Relaxed surfaces of MnFe3As3Ge (Pm)

Miller indices refer to the conventional cell with roughly a = 5.6 Å, b = 3.4 Å, c = 6.2 Å, beta = 90.1°. A slab's termination, or an adsorbate's site, needn't be the most stable one. Unless it was free, the lattice is the bulk crystal's, which may come from another functional.

A (10-1) slab (18 As, 18 Fe, 6 Ge and 6 Mn atoms), relaxed in RPBE with the first 24 atoms held:
48
Lattice="3.3854 0 0 0 16.4324 0 0 0 25.5692" pbc="T T F"
As 1.693 0.571 5.851
As 1.693 8.787 5.851
As 1.693 5.248 6.202
As 1.693 13.464 6.202
Fe 0 7.129 6.611
Fe 0 15.345 6.611
Fe 1.693 2.925 6.705
Fe 1.693 11.141 6.705
Mn 0 4.644 8.074
Mn 0 12.86 8.074
Fe 1.693 0.412 8.233
Fe 1.693 8.628 8.233
Ge 0 2.213 8.319
Ge 0 10.43 8.319
As 0 7.038 8.98
As 0 15.255 8.98
As 1.693 4.849 9.99
As 1.693 13.065 9.99
As 1.693 1.456 10.472
As 1.693 9.672 10.472
Fe 0 3.176 10.703
Fe 1.693 7.323 10.714
Fe 0 11.392 10.703
Fe 1.693 15.539 10.714
Mn 0 0.893 12.282
Fe 1.693 4.886 12.33
Mn 0 9.11 12.282
Fe 1.693 13.102 12.33
Ge 0 6.674 12.402
Ge 0 14.89 12.402
As 0 3.306 13.102
As 0 11.522 13.102
As 1.693 1.117 14.089
As 1.693 9.333 14.089
As 1.693 5.947 14.535
As 1.693 14.163 14.535
Fe 0 7.672 14.82
Fe 0 15.889 14.82
Fe 1.693 3.586 14.884
Fe 1.693 11.802 14.884
Mn 0 5.333 16.349
Mn 0 13.549 16.349
Fe 1.693 1.015 16.411
Fe 1.693 9.231 16.411
Ge 0 2.869 16.66
Ge 0 11.085 16.66
As 0 7.717 17.254
As 0 15.933 17.254

A (10-1) slab (18 As, 18 Fe, 6 Ge and 6 Mn atoms), relaxed in RPBE with the first 24 atoms held:
48
Lattice="3.3854 0 0 0 16.4324 0 0 0 25.5692" pbc="T T F"
As 0 7.744 5.815
As 0 15.96 5.815
Ge 0 2.898 6.418
Ge 0 11.115 6.418
Fe 1.693 1.042 6.659
Mn 0 5.361 6.718
Fe 1.693 9.258 6.659
Mn 0 13.577 6.718
Fe 1.693 3.614 8.196
Fe 0 7.705 8.25
Fe 1.693 11.83 8.196
Fe 0 15.921 8.25
As 1.693 5.975 8.529
As 1.693 14.192 8.529
As 1.693 1.153 8.98
As 1.693 9.369 8.98
As 0 3.343 9.99
As 0 11.559 9.99
Ge 0 6.69 10.649
Ge 0 14.906 10.649
Fe 1.693 4.922 10.746
Fe 1.693 13.138 10.746
Mn 0 0.913 10.769
Mn 0 9.129 10.769
Fe 0 3.228 12.348
Fe 1.693 7.344 12.339
Fe 0 11.445 12.348
Fe 1.693 15.56 12.339
As 1.693 1.49 12.57
As 1.693 9.706 12.57
As 1.693 4.853 13.122
As 1.693 13.069 13.122
As 0 7.067 14.053
As 0 15.283 14.053
Ge 0 2.243 14.739
Ge 0 10.459 14.739
Fe 1.693 0.445 14.807
Fe 1.693 8.661 14.807
Mn 0 4.672 15.013
Mn 0 12.888 15.013
Fe 1.693 2.966 16.354
Fe 0 7.164 16.428
Fe 1.693 11.182 16.354
Fe 0 15.38 16.428
As 1.693 5.291 16.872
As 1.693 13.507 16.872
As 1.693 0.603 17.19
As 1.693 8.82 17.19

A (10-1) slab with H added as an adsorbate (36 As, 36 Fe, 12 Ge, 1 H and 12 Mn atoms, net moment 0.9 μB), relaxed in RPBE with the first 48 atoms held:
97
Lattice="6.7707 0 0 0 16.4324 0 0 0 25.5692" pbc="T T F"
As 0 7.744 5.815
As 3.385 7.744 5.815
As 0 15.96 5.815
As 3.385 15.96 5.815
Ge 0 2.898 6.418
Ge 3.385 2.898 6.418
Ge 0 11.115 6.418
Ge 3.385 11.115 6.418
Fe 1.693 1.042 6.659
Fe 5.078 1.042 6.659
Mn 0 5.361 6.718
Mn 3.385 5.361 6.718
Fe 1.693 9.258 6.659
Fe 5.078 9.258 6.659
Mn 0 13.577 6.718
Mn 3.385 13.577 6.718
Fe 1.693 3.614 8.196
Fe 5.078 3.614 8.196
Fe 0 7.705 8.25
Fe 3.385 7.705 8.25
Fe 1.693 11.83 8.196
Fe 5.078 11.83 8.196
Fe 0 15.921 8.25
Fe 3.385 15.921 8.25
As 1.693 5.975 8.529
As 5.078 5.975 8.529
As 1.693 14.192 8.529
As 5.078 14.192 8.529
As 1.693 1.153 8.98
As 5.078 1.153 8.98
As 1.693 9.369 8.98
As 5.078 9.369 8.98
As 0 3.343 9.99
As 3.385 3.343 9.99
As 0 11.559 9.99
As 3.385 11.559 9.99
Ge 0 6.69 10.649
Ge 3.385 6.69 10.649
Ge 0 14.906 10.649
Ge 3.385 14.906 10.649
Fe 1.693 4.922 10.746
Fe 5.078 4.922 10.746
Fe 1.693 13.138 10.746
Fe 5.078 13.138 10.746
Mn 0 0.913 10.769
Mn 3.385 0.913 10.769
Mn 0 9.129 10.769
Mn 3.385 9.129 10.769
Fe 0 3.225 12.348
Fe 3.385 3.228 12.35
Fe 1.691 7.347 12.339
Fe 5.079 7.347 12.339
Fe 0 11.435 12.338
Fe 1.694 15.56 12.336
Fe 5.077 15.56 12.336
Fe 3.385 11.443 12.361
As 1.695 1.489 12.571
As 5.075 1.489 12.571
As 1.711 9.706 12.581
As 5.06 9.706 12.581
As 1.691 4.851 13.12
As 5.08 4.851 13.12
As 1.698 13.067 13.119
As 5.072 13.067 13.119
As 0 15.286 14.044
As 3.385 15.275 14.048
As 0 7.07 14.057
As 3.385 7.066 14.054
Ge 0 10.439 14.628
Ge 0 2.233 14.726
Fe 1.697 0.438 14.807
Fe 5.074 0.438 14.807
Ge 3.385 2.241 14.754
Fe 1.705 8.661 14.824
Fe 5.066 8.661 14.824
Ge 3.385 10.476 14.911
Mn 0 4.663 15.009
Mn 3.385 4.667 15.009
Mn 0 12.891 14.965
Mn 3.385 12.893 15.04
Fe 1.668 2.957 16.356
Fe 5.103 2.957 16.356
Fe 0 7.144 16.423
Fe 3.385 7.144 16.426
Fe 1.45 11.161 16.412
Fe 5.32 11.161 16.412
Fe 0 15.377 16.415
Fe 3.385 15.365 16.419
As 1.69 5.284 16.876
As 5.081 5.284 16.876
As 1.67 13.507 16.852
As 5.101 13.507 16.852
As 1.691 0.586 17.19
As 5.08 0.586 17.19
As 1.687 8.775 17.206
As 5.083 8.775 17.206
H 0 11.115 17.295

A (10-1) slab with H added as an adsorbate (36 As, 36 Fe, 12 Ge, 1 H and 12 Mn atoms, net moment 0.4 μB), relaxed in RPBE with the first 48 atoms held:
97
Lattice="6.7707 0 0 0 16.4324 0 0 0 25.5692" pbc="T T F"
As 1.693 0.571 5.851
As 5.078 0.571 5.851
As 1.693 8.787 5.851
As 5.078 8.787 5.851
As 1.693 5.248 6.202
As 5.078 5.248 6.202
As 1.693 13.464 6.202
As 5.078 13.464 6.202
Fe 0 7.129 6.611
Fe 3.385 7.129 6.611
Fe 0 15.345 6.611
Fe 3.385 15.345 6.611
Fe 1.693 2.925 6.705
Fe 5.078 2.925 6.705
Fe 1.693 11.141 6.705
Fe 5.078 11.141 6.705
Mn 0 4.644 8.074
Mn 3.385 4.644 8.074
Mn 0 12.86 8.074
Mn 3.385 12.86 8.074
Fe 1.693 0.412 8.233
Fe 5.078 0.412 8.233
Fe 1.693 8.628 8.233
Fe 5.078 8.628 8.233
Ge 0 2.213 8.319
Ge 3.385 2.213 8.319
Ge 0 10.43 8.319
Ge 3.385 10.43 8.319
As 0 7.038 8.98
As 3.385 7.038 8.98
As 0 15.255 8.98
As 3.385 15.255 8.98
As 1.693 4.849 9.99
As 5.078 4.849 9.99
As 1.693 13.065 9.99
As 5.078 13.065 9.99
As 1.693 1.456 10.472
As 5.078 1.456 10.472
As 1.693 9.672 10.472
As 5.078 9.672 10.472
Fe 0 3.176 10.703
Fe 3.385 3.176 10.703
Fe 1.693 7.323 10.714
Fe 5.078 7.323 10.714
Fe 0 11.392 10.703
Fe 3.385 11.392 10.703
Fe 1.693 15.539 10.714
Fe 5.078 15.539 10.714
Mn 0 0.89 12.28
Mn 3.385 0.887 12.277
Fe 1.686 4.885 12.331
Fe 5.084 4.885 12.331
Mn 0 9.111 12.28
Mn 3.385 9.105 12.278
Fe 1.692 13.102 12.332
Fe 5.079 13.102 12.332
Ge 0 6.676 12.405
Ge 3.385 6.668 12.405
Ge 0 14.889 12.399
Ge 3.385 14.886 12.398
As 0 3.303 13.102
As 3.385 3.309 13.098
As 0 11.521 13.105
As 3.385 11.52 13.102
As 1.697 1.111 14.081
As 5.073 1.111 14.081
As 1.695 9.329 14.082
As 5.076 9.329 14.082
As 1.683 5.943 14.541
As 5.088 5.943 14.541
As 1.69 14.166 14.534
As 5.08 14.166 14.534
Fe 0 7.686 14.827
Fe 3.385 7.67 14.815
Fe 0 15.894 14.811
Fe 3.385 15.892 14.817
Fe 1.701 3.577 14.881
Fe 5.069 3.577 14.881
Fe 1.694 11.806 14.89
Fe 5.076 11.806 14.89
Mn 3.385 5.329 16.338
Mn 3.385 13.525 16.336
Fe 1.741 1.009 16.418
Fe 5.03 1.009 16.418
Mn 0 5.329 16.39
Fe 1.698 9.223 16.398
Fe 5.073 9.223 16.398
Mn 0 13.54 16.351
Ge 0 2.8 16.59
Ge 3.385 2.897 16.729
Ge 0 11.073 16.663
Ge 3.385 11.072 16.669
As 0 15.937 17.238
As 0 7.73 17.276
As 3.385 7.709 17.251
As 3.385 15.896 17.254
H 0 4.03 17.765

A (10-1) slab with H added as an adsorbate (36 As, 36 Fe, 12 Ge, 1 H and 12 Mn atoms, net moment 0.7 μB), relaxed in RPBE with the first 48 atoms held:
97
Lattice="6.7707 0 0 0 16.4324 0 0 0 25.5692" pbc="T T F"
As 1.693 0.571 5.851
As 5.078 0.571 5.851
As 1.693 8.787 5.851
As 5.078 8.787 5.851
As 1.693 5.248 6.202
As 5.078 5.248 6.202
As 1.693 13.464 6.202
As 5.078 13.464 6.202
Fe 0 7.129 6.611
Fe 3.385 7.129 6.611
Fe 0 15.345 6.611
Fe 3.385 15.345 6.611
Fe 1.693 2.925 6.705
Fe 5.078 2.925 6.705
Fe 1.693 11.141 6.705
Fe 5.078 11.141 6.705
Mn 0 4.644 8.074
Mn 3.385 4.644 8.074
Mn 0 12.86 8.074
Mn 3.385 12.86 8.074
Fe 1.693 0.412 8.233
Fe 5.078 0.412 8.233
Fe 1.693 8.628 8.233
Fe 5.078 8.628 8.233
Ge 0 2.213 8.319
Ge 3.385 2.213 8.319
Ge 0 10.43 8.319
Ge 3.385 10.43 8.319
As 0 7.038 8.98
As 3.385 7.038 8.98
As 0 15.255 8.98
As 3.385 15.255 8.98
As 1.693 4.849 9.99
As 5.078 4.849 9.99
As 1.693 13.065 9.99
As 5.078 13.065 9.99
As 1.693 1.456 10.472
As 5.078 1.456 10.472
As 1.693 9.672 10.472
As 5.078 9.672 10.472
Fe 0 3.176 10.703
Fe 3.385 3.176 10.703
Fe 1.693 7.323 10.714
Fe 5.078 7.323 10.714
Fe 0 11.392 10.703
Fe 3.385 11.392 10.703
Fe 1.693 15.539 10.714
Fe 5.078 15.539 10.714
Mn 0.003 0.891 12.281
Mn 3.382 0.892 12.281
Fe 1.693 4.885 12.331
Fe 5.078 4.886 12.331
Mn 3.39 9.106 12.276
Mn 6.766 9.106 12.276
Fe 1.693 13.101 12.32
Fe 5.077 13.103 12.346
Ge 0 6.672 12.398
Ge 3.385 6.672 12.398
Ge 3.409 14.89 12.415
Ge 6.747 14.889 12.415
As -0.001 3.305 13.104
As 3.386 3.305 13.104
As 3.397 11.519 13.098
As 6.76 11.519 13.097
As 1.692 1.116 14.092
As 5.078 1.106 14.085
As 1.693 9.333 14.072
As 5.078 9.337 14.081
As 1.693 5.954 14.532
As 5.078 5.958 14.531
As 1.693 14.187 14.456
As 5.078 14.121 14.698
Fe 0.003 7.682 14.81
Fe 3.382 7.681 14.81
Fe 1.692 11.798 14.831
Fe 0.002 15.889 14.831
Fe 3.383 15.889 14.831
Fe 1.692 3.597 14.889
Fe 5.078 3.601 14.887
Fe 5.079 11.781 14.893
Mn 3.387 5.339 16.346
Mn 6.769 5.34 16.346
Fe 1.691 1.015 16.414
Fe 5.078 1.045 16.396
Fe 1.695 9.244 16.398
Fe 5.077 9.238 16.399
Mn 0.23 13.567 16.413
Mn 3.154 13.567 16.413
Ge 0.008 11.096 16.632
Ge 3.378 11.097 16.632
Ge 3.387 2.877 16.664
Ge 6.769 2.878 16.665
As 0.002 7.731 17.242
As 3.385 7.729 17.242
As 3.405 15.963 17.263
As 6.75 15.962 17.262
H 1.692 13.576 17.393

A (10-1) slab (36 As, 36 Fe, 12 Ge and 12 Mn atoms), relaxed in RPBE with the first 48 atoms held:
96
Lattice="6.7707 0 0 0 16.4324 0 0 0 25.5692" pbc="T T F"
As 0 7.744 5.815
As 3.385 7.744 5.815
As 0 15.96 5.815
As 3.385 15.96 5.815
Ge 0 2.898 6.418
Ge 3.385 2.898 6.418
Ge 0 11.115 6.418
Ge 3.385 11.115 6.418
Fe 1.693 1.042 6.659
Fe 5.078 1.042 6.659
Mn 0 5.361 6.718
Mn 3.385 5.361 6.718
Fe 1.693 9.258 6.659
Fe 5.078 9.258 6.659
Mn 0 13.577 6.718
Mn 3.385 13.577 6.718
Fe 1.693 3.614 8.196
Fe 5.078 3.614 8.196
Fe 0 7.705 8.25
Fe 3.385 7.705 8.25
Fe 1.693 11.83 8.196
Fe 5.078 11.83 8.196
Fe 0 15.921 8.25
Fe 3.385 15.921 8.25
As 1.693 5.975 8.529
As 5.078 5.975 8.529
As 1.693 14.192 8.529
As 5.078 14.192 8.529
As 1.693 1.153 8.98
As 5.078 1.153 8.98
As 1.693 9.369 8.98
As 5.078 9.369 8.98
As 0 3.343 9.99
As 3.385 3.343 9.99
As 0 11.559 9.99
As 3.385 11.559 9.99
Ge 0 6.69 10.649
Ge 3.385 6.69 10.649
Ge 0 14.906 10.649
Ge 3.385 14.906 10.649
Fe 1.693 4.922 10.746
Fe 5.078 4.922 10.746
Fe 1.693 13.138 10.746
Fe 5.078 13.138 10.746
Mn 0 0.913 10.769
Mn 3.385 0.913 10.769
Mn 0 9.129 10.769
Mn 3.385 9.129 10.769
Fe 0 3.229 12.348
Fe 3.385 3.23 12.349
Fe 1.693 7.347 12.339
Fe 5.078 7.347 12.339
Fe 0 11.445 12.347
Fe 3.385 11.446 12.35
Fe 1.693 15.563 12.338
Fe 5.078 15.563 12.338
As 1.694 1.491 12.571
As 5.077 1.491 12.571
As 1.695 9.708 12.572
As 5.075 9.708 12.572
As 1.693 4.854 13.121
As 5.078 4.854 13.121
As 1.693 13.07 13.121
As 5.078 13.07 13.121
As 0 7.071 14.054
As 3.385 7.068 14.054
As 0 15.286 14.053
As 3.385 15.284 14.053
Ge 0 2.243 14.732
Ge 3.385 2.247 14.748
Ge 0 10.454 14.722
Fe 1.694 0.446 14.809
Fe 5.076 0.446 14.809
Fe 1.697 8.663 14.81
Fe 5.074 8.663 14.81
Ge 3.385 10.467 14.759
Mn 0 4.672 15.01
Mn 3.385 4.674 15.013
Mn 0 12.886 15.009
Mn 3.385 12.892 15.015
Fe 1.678 2.967 16.355
Fe 5.093 2.967 16.355
Fe 0 7.164 16.425
Fe 3.385 7.167 16.43
Fe 1.657 11.183 16.357
Fe 5.113 11.183 16.357
Fe 0 15.385 16.427
Fe 3.385 15.38 16.43
As 1.69 5.294 16.873
As 5.081 5.294 16.873
As 1.687 13.509 16.872
As 5.084 13.509 16.872
As 1.692 0.603 17.192
As 5.079 0.603 17.192
As 1.688 8.815 17.193
As 5.083 8.815 17.193

A (10-1) slab with S added as an adsorbate (36 As, 36 Fe, 12 Ge, 12 Mn and 1 S atoms, net moment 0.6 μB), relaxed in RPBE with the first 48 atoms held:
97
Lattice="6.7707 0 0 0 16.4324 0 0 0 25.5692" pbc="T T F"
As 1.693 0.571 5.851
As 5.078 0.571 5.851
As 1.693 8.787 5.851
As 5.078 8.787 5.851
As 1.693 5.248 6.202
As 5.078 5.248 6.202
As 1.693 13.464 6.202
As 5.078 13.464 6.202
Fe 0 7.129 6.611
Fe 3.385 7.129 6.611
Fe 0 15.345 6.611
Fe 3.385 15.345 6.611
Fe 1.693 2.925 6.705
Fe 5.078 2.925 6.705
Fe 1.693 11.141 6.705
Fe 5.078 11.141 6.705
Mn 0 4.644 8.074
Mn 3.385 4.644 8.074
Mn 0 12.86 8.074
Mn 3.385 12.86 8.074
Fe 1.693 0.412 8.233
Fe 5.078 0.412 8.233
Fe 1.693 8.628 8.233
Fe 5.078 8.628 8.233
Ge 0 2.213 8.319
Ge 3.385 2.213 8.319
Ge 0 10.43 8.319
Ge 3.385 10.43 8.319
As 0 7.038 8.98
As 3.385 7.038 8.98
As 0 15.255 8.98
As 3.385 15.255 8.98
As 1.693 4.849 9.99
As 5.078 4.849 9.99
As 1.693 13.065 9.99
As 5.078 13.065 9.99
As 1.693 1.456 10.472
As 5.078 1.456 10.472
As 1.693 9.672 10.472
As 5.078 9.672 10.472
Fe 0 3.176 10.703
Fe 3.385 3.176 10.703
Fe 1.693 7.323 10.714
Fe 5.078 7.323 10.714
Fe 0 11.392 10.703
Fe 3.385 11.392 10.703
Fe 1.693 15.539 10.714
Fe 5.078 15.539 10.714
Mn 3.395 0.889 12.272
Mn 6.761 0.889 12.272
Fe 1.693 4.895 12.325
Fe 5.078 4.894 12.344
Mn 0.007 9.106 12.279
Mn 3.379 9.106 12.279
Fe 1.693 13.105 12.328
Fe 5.078 13.107 12.329
Ge 3.398 6.674 12.427
Ge 6.758 6.674 12.427
Ge 0.001 14.89 12.393
Ge 3.385 14.89 12.393
As 3.401 3.308 13.089
As 6.755 3.308 13.089
As 3.386 11.524 13.101
As 6.77 11.524 13.101
As 1.693 1.118 14.052
As 5.078 1.121 14.083
As 1.693 9.333 14.088
As 5.078 9.323 14.071
As 1.693 5.947 14.527
As 1.693 14.171 14.526
As 5.078 14.182 14.524
As 5.078 5.916 14.681
Fe 1.693 3.548 14.773
Fe 0.002 7.687 14.839
Fe 3.383 7.687 14.839
Fe 0.007 15.901 14.809
Fe 3.378 15.901 14.809
Fe 5.078 3.57 14.903
Fe 1.693 11.82 14.879
Fe 5.078 11.832 14.879
Mn 3.388 13.553 16.33
Mn 6.768 13.553 16.33
Fe 1.693 1.008 16.396
Fe 5.078 1.018 16.422
Fe 1.693 9.251 16.406
Fe 5.078 9.295 16.376
Ge 0.048 2.85 16.544
Ge 3.337 2.85 16.544
Mn 0.146 5.347 16.493
Mn 3.239 5.347 16.493
Ge 3.386 11.107 16.658
Ge 6.77 11.107 16.658
As 0 15.925 17.244
As 3.386 15.925 17.244
As 3.411 7.806 17.279
As 6.745 7.806 17.279
S 1.693 4.975 18.115

A (10-1) slab (36 As, 36 Fe, 12 Ge and 12 Mn atoms), relaxed in RPBE with the first 48 atoms held:
96
Lattice="6.7707 0 0 0 16.4324 0 0 0 25.5692" pbc="T T F"
As 1.693 0.571 5.851
As 5.078 0.571 5.851
As 1.693 8.787 5.851
As 5.078 8.787 5.851
As 1.693 5.248 6.202
As 5.078 5.248 6.202
As 1.693 13.464 6.202
As 5.078 13.464 6.202
Fe 0 7.129 6.611
Fe 3.385 7.129 6.611
Fe 0 15.345 6.611
Fe 3.385 15.345 6.611
Fe 1.693 2.925 6.705
Fe 5.078 2.925 6.705
Fe 1.693 11.141 6.705
Fe 5.078 11.141 6.705
Mn 0 4.644 8.074
Mn 3.385 4.644 8.074
Mn 0 12.86 8.074
Mn 3.385 12.86 8.074
Fe 1.693 0.412 8.233
Fe 5.078 0.412 8.233
Fe 1.693 8.628 8.233
Fe 5.078 8.628 8.233
Ge 0 2.213 8.319
Ge 3.385 2.213 8.319
Ge 0 10.43 8.319
Ge 3.385 10.43 8.319
As 0 7.038 8.98
As 3.385 7.038 8.98
As 0 15.255 8.98
As 3.385 15.255 8.98
As 1.693 4.849 9.99
As 5.078 4.849 9.99
As 1.693 13.065 9.99
As 5.078 13.065 9.99
As 1.693 1.456 10.472
As 5.078 1.456 10.472
As 1.693 9.672 10.472
As 5.078 9.672 10.472
Fe 0 3.176 10.703
Fe 3.385 3.176 10.703
Fe 1.693 7.323 10.714
Fe 5.078 7.323 10.714
Fe 0 11.392 10.703
Fe 3.385 11.392 10.703
Fe 1.693 15.539 10.714
Fe 5.078 15.539 10.714
Mn 0 0.893 12.281
Mn 3.386 0.893 12.281
Fe 1.693 4.884 12.331
Fe 5.078 4.885 12.331
Mn 0 9.109 12.281
Mn 3.385 9.109 12.281
Fe 1.693 13.101 12.331
Fe 5.078 13.1 12.331
Ge 0 6.674 12.402
Ge 3.385 6.674 12.402
Ge 0 14.889 12.401
Ge 3.386 14.889 12.401
As 0 3.305 13.102
As 3.385 3.305 13.102
As 0.001 11.521 13.103
As 3.385 11.521 13.103
As 1.693 1.113 14.088
As 5.078 1.117 14.087
As 1.693 9.331 14.086
As 5.078 9.33 14.086
As 1.693 5.945 14.535
As 5.078 5.947 14.537
As 1.693 14.165 14.534
As 5.078 14.162 14.536
Fe 0.002 7.674 14.815
Fe 3.383 7.674 14.815
Fe 3.389 15.889 14.815
Fe 6.767 15.889 14.815
Fe 1.693 3.585 14.888
Fe 5.078 3.585 14.886
Fe 1.693 11.804 14.891
Fe 5.078 11.801 14.887
Mn 0.001 5.326 16.348
Mn 3.384 5.326 16.348
Mn 0.002 13.542 16.349
Mn 3.383 13.542 16.349
Fe 1.693 1.011 16.407
Fe 5.078 1.01 16.408
Fe 1.693 9.225 16.407
Fe 5.078 9.228 16.404
Ge 0 2.863 16.663
Ge 3.385 2.863 16.663
Ge 3.388 11.077 16.664
Ge 6.768 11.077 16.664
As 3.388 7.712 17.249
As 6.768 7.712 17.249
As 0.001 15.928 17.248
As 3.384 15.928 17.248
